Relaxed structures from a DFT study of NH adsorbed on N/Ti-terminated TiN(100)

They can include metastable forms and reference structures, such as a clean host or a free molecule. Learned potentials proposed many of the starting structures, and made any amorphous part.

A slab (HN49Ti48), relaxed in rev-vdW-DF2 with the first 48 atoms held:
98
Lattice="10.7848 0 0 -4.148 9.9552 0 0 0 22.5" pbc="T T F"
N 0.01 0 6
Ti 2.084 0.415 6
N 4.158 0.83 6
Ti 6.232 1.244 6
N 8.306 1.659 6
Ti -0.405 2.074 6
N 1.669 2.489 6
Ti 3.743 2.904 6
N 5.817 3.318 6
Ti 7.891 3.733 6
N -0.82 4.148 6
Ti 1.254 4.563 6
N 3.328 4.978 6
Ti 5.402 5.392 6
N 7.476 5.807 6
Ti -1.234 6.222 6
N 0.84 6.637 6
Ti 2.914 7.052 6
N 4.988 7.466 6
Ti 7.062 7.881 6
N -1.649 8.296 6
Ti 0.425 8.711 6
N 2.499 9.126 6
Ti 4.573 9.54 6
Ti 0.01 0 8.115
N 2.084 0.415 8.115
Ti 4.158 0.83 8.115
N 6.232 1.244 8.115
Ti 8.306 1.659 8.115
N -0.405 2.074 8.115
Ti 1.669 2.489 8.115
N 3.743 2.904 8.115
Ti 5.817 3.318 8.115
N 7.891 3.733 8.115
Ti -0.82 4.148 8.115
N 1.254 4.563 8.115
Ti 3.328 4.978 8.115
N 5.402 5.392 8.115
Ti 7.476 5.807 8.115
N -1.234 6.222 8.115
Ti 0.84 6.637 8.115
N 2.914 7.052 8.115
Ti 4.988 7.466 8.115
N 7.062 7.881 8.115
Ti -1.649 8.296 8.115
N 0.425 8.711 8.115
Ti 2.499 9.126 8.115
N 4.573 9.54 8.115
N 0.009 0 10.242
Ti 2.035 0.401 10.222
N 4.149 0.828 10.249
Ti 6.242 1.25 10.22
N 8.31 1.656 10.247
Ti -0.399 2.024 10.222
N 1.669 2.49 10.247
Ti 3.749 2.908 10.225
N 5.818 3.317 10.243
Ti 7.889 3.721 10.22
N -0.819 4.14 10.249
Ti 1.256 4.57 10.225
N 3.328 4.978 10.246
Ti 5.401 5.385 10.225
N 7.475 5.816 10.249
Ti -1.233 6.234 10.22
N 0.837 6.638 10.243
Ti 2.907 7.047 10.225
N 4.987 7.466 10.247
Ti 7.055 7.932 10.221
N -1.654 8.299 10.247
Ti 0.414 8.704 10.22
N 2.506 9.128 10.249
Ti 4.622 9.554 10.222
Ti 4.165 0.832 12.234
Ti 8.314 1.653 12.242
Ti 1.665 2.484 12.24
Ti 5.819 3.317 12.239
Ti -0.82 4.156 12.235
Ti 3.328 4.978 12.241
Ti 7.476 5.799 12.234
Ti 0.835 6.639 12.239
Ti 4.99 7.472 12.24
Ti -1.658 8.301 12.241
Ti 2.491 9.123 12.234
N 2.104 0.421 12.346
N -0.407 2.096 12.346
N 7.063 7.86 12.345
N 4.551 9.534 12.345
N 6.235 1.24 12.384
N 3.742 2.9 12.387
N 7.896 3.732 12.384
N 1.251 4.561 12.386
N 5.405 5.394 12.387
N -1.24 6.224 12.384
N 2.913 7.055 12.386
N 0.42 8.715 12.384
Ti 0.009 0 12.838
N 0.006 -0.001 14.557
H -4.141 9.953 15.577

A slab (HN49Ti48), relaxed in rev-vdW-DF2 with the first 48 atoms held:
98
Lattice="10.7848 0 0 -4.148 9.9552 0 0 0 22.5" pbc="T T F"
N 0.01 0 6
Ti 2.084 0.415 6
N 4.158 0.83 6
Ti 6.232 1.244 6
N 8.306 1.659 6
Ti -0.405 2.074 6
N 1.669 2.489 6
Ti 3.743 2.904 6
N 5.817 3.318 6
Ti 7.891 3.733 6
N -0.82 4.148 6
Ti 1.254 4.563 6
N 3.328 4.978 6
Ti 5.402 5.392 6
N 7.476 5.807 6
Ti -1.234 6.222 6
N 0.84 6.637 6
Ti 2.914 7.052 6
N 4.988 7.466 6
Ti 7.062 7.881 6
N -1.649 8.296 6
Ti 0.425 8.711 6
N 2.499 9.126 6
Ti 4.573 9.54 6
Ti 0.01 0 8.115
N 2.084 0.415 8.115
Ti 4.158 0.83 8.115
N 6.232 1.244 8.115
Ti 8.306 1.659 8.115
N -0.405 2.074 8.115
Ti 1.669 2.489 8.115
N 3.743 2.904 8.115
Ti 5.817 3.318 8.115
N 7.891 3.733 8.115
Ti -0.82 4.148 8.115
N 1.254 4.563 8.115
Ti 3.328 4.978 8.115
N 5.402 5.392 8.115
Ti 7.476 5.807 8.115
N -1.234 6.222 8.115
Ti 0.84 6.637 8.115
N 2.914 7.052 8.115
Ti 4.988 7.466 8.115
N 7.062 7.881 8.115
Ti -1.649 8.296 8.115
N 0.425 8.711 8.115
Ti 2.499 9.126 8.115
N 4.573 9.54 8.115
Ti 2.089 0.386 10.219
Ti 6.227 1.275 10.217
N 8.301 1.664 10.239
Ti -0.414 2.06 10.215
N 1.667 2.479 10.236
Ti 3.738 2.942 10.232
N 5.801 3.33 10.249
Ti 7.863 3.727 10.218
N -0.828 4.142 10.236
Ti 1.276 4.595 10.2
Ti 5.36 5.382 10.235
Ti -1.197 6.232 10.231
Ti 2.893 7.02 10.223
N 4.997 7.473 10.235
Ti 7.091 7.889 10.217
N -1.632 8.285 10.249
Ti 0.431 8.668 10.234
N 2.502 9.137 10.235
Ti 4.584 9.557 10.213
N -4.132 9.953 10.239
N 4.158 0.829 10.251
N 3.321 4.982 10.295
N 7.475 5.807 10.251
N 0.846 6.631 10.295
Ti 4.157 0.832 12.235
Ti 8.3 1.669 12.232
Ti 1.659 2.465 12.217
Ti -0.837 4.128 12.217
N 1.183 4.455 12.213
Ti 7.48 5.806 12.235
N 3.004 7.188 12.235
Ti 5.007 7.487 12.216
Ti 2.511 9.152 12.216
Ti -4.127 9.954 12.232
Ti 5.792 3.337 12.252
Ti -1.623 8.28 12.252
N 2.097 0.405 12.387
N 6.221 1.258 12.384
N -0.412 2.063 12.375
N 3.721 2.911 12.397
N 7.877 3.742 12.387
N 5.38 5.411 12.402
N -1.219 6.205 12.397
N 7.078 7.877 12.384
N 0.451 8.697 12.402
N 4.586 9.56 12.374
Ti 3.231 5.024 12.507
Ti 0.918 6.565 12.505
N 2.077 5.796 13.996
H 2.565 6.529 14.541
